Relaxed crystal structures

SnS (Pmn21), relaxed in HSE06+D3:
{"group": "Pmn2_1", "cell": {"a": 3.934, "b": 6.109, "c": 4.108}, "sites": [["Sn", "2a", 0, 0.2488, 0.07], ["S", "2a", 0, 0.832, -0.0006]]}

SnS (C2/m), relaxed in HSE06+D3:
{"group": "C2/m", "cell": {"a": 22.711, "b": 3.982, "c": 4.106, "beta": 98.43}, "sites": [["Sn", "4i", 0.3094, 0, 0.1346], ["Sn", "4i", 0.9384, 0, 0.7218], ["S", "4i", 0.4235, 0, 0.1579], ["S", "4i", 0.8244, 0, 0.5756]]}

Sn2SeS (Pmc21), relaxed in HSE06+D3:
{"group": "Pmc2_1", "cell": {"a": 4.009, "b": 4.394, "c": 11.111}, "sites": [["Sn", "2a", 0, 0.8824, 0.117], ["Sn", "2b", 0.5, 0.3432, 0.3844], ["Se", "2a", 0, 0.763, 0.3602], ["S", "2b", 0.5, 0.2636, 0.1532]]}

Sn2SeS (Pmn21), relaxed in HSE06+D3:
{"group": "Pmn2_1", "cell": {"a": 4.036, "b": 11.125, "c": 4.288}, "sites": [["Sn", "2a", 0, 0.8716, 0.117], ["S", "2a", 0, 0.1012, 0.0165], ["Sn", "2a", 0, 0.362, 0.4133], ["Se", "2a", 0, 0.6064, 0.4837]]}
